Relaxed surfaces of W2N (P63/mmc)

Miller indices refer to the conventional cell with roughly a = 2.9 Å, c = 10.3 Å. A slab's termination, or an adsorbate's site, needn't be the most stable one. Unless it was free, the lattice is the bulk crystal's, which may come from another functional.

A (0001) slab (8 N and 16 W atoms), relaxed in r2SCAN:
24
Lattice="2.8504 0 0 0 4.9371 0 0 0 35.4004" pbc="T T F"
N 1.425 0.533 7.692
W 0 1.544 8.67
W 1.425 3.953 8.856
W 1.425 0.891 11.081
W 0 3.372 11.138
N 0 1.707 12.545
N 1.425 4.184 12.537
W 1.425 0.891 13.968
W 0 3.357 13.967
W 0 1.69 16.268
W 1.425 4.159 16.275
N 1.425 0.868 17.698
N 0 3.336 17.703
W 0 1.691 19.125
W 1.425 4.159 19.132
W 1.425 0.889 21.433
W 0 3.359 21.433
N 0 1.715 22.863
N 1.425 4.175 22.856
W 1.425 0.903 24.263
W 0 3.36 24.319
W 0 1.485 26.544
W 1.425 4.013 26.73
N 0 3.002 27.708

A (0001) slab (4 N and 8 W atoms), relaxed in r2SCAN with the first 6 atoms held:
12
Lattice="2.8504 0 0 -1.4252 2.4685 0 0 0 33.9724" pbc="T T F"
N 0 1.646 12.535
W 1.425 0.823 13.963
W 0 1.646 16.272
N 1.425 0.823 17.7
W 0 1.646 19.128
W 1.425 0.823 21.437
N 1.425 0.823 7.685
W 0 1.646 8.739
W 1.425 0.823 11.116
N 0 1.646 22.854
W 1.425 0.823 24.292
W 0 1.646 26.604

A (10-10) slab (10 N and 20 W atoms), relaxed in r2SCAN:
30
Lattice="2.8504 0 0 0 10.3302 0 0 0 25.4369" pbc="T T F"
N 1.425 2.583 7.504
W 1.425 6.291 7.52
W 1.425 9.205 7.52
W 0 1.18 8.133
W 0 3.986 8.133
N 0 7.748 8.222
N 0 2.583 9.862
W 0 6.326 9.868
W 0 9.169 9.868
W 1.425 1.151 10.624
W 1.425 4.014 10.624
N 1.425 7.748 10.701
N 1.425 2.583 12.286
W 1.425 6.31 12.336
W 1.425 9.186 12.336
W 0 1.145 13.1
W 0 4.021 13.1
N 0 7.748 13.151
N 0 2.583 14.736
W 0 6.316 14.813
W 0 9.179 14.813
W 1.425 1.161 15.569
W 1.425 4.004 15.569
N 1.425 7.748 15.575
N 1.425 2.583 17.215
W 1.425 6.345 17.304
W 1.425 9.151 17.304
W 0 1.125 17.917
W 0 4.04 17.917
N 0 7.748 17.933
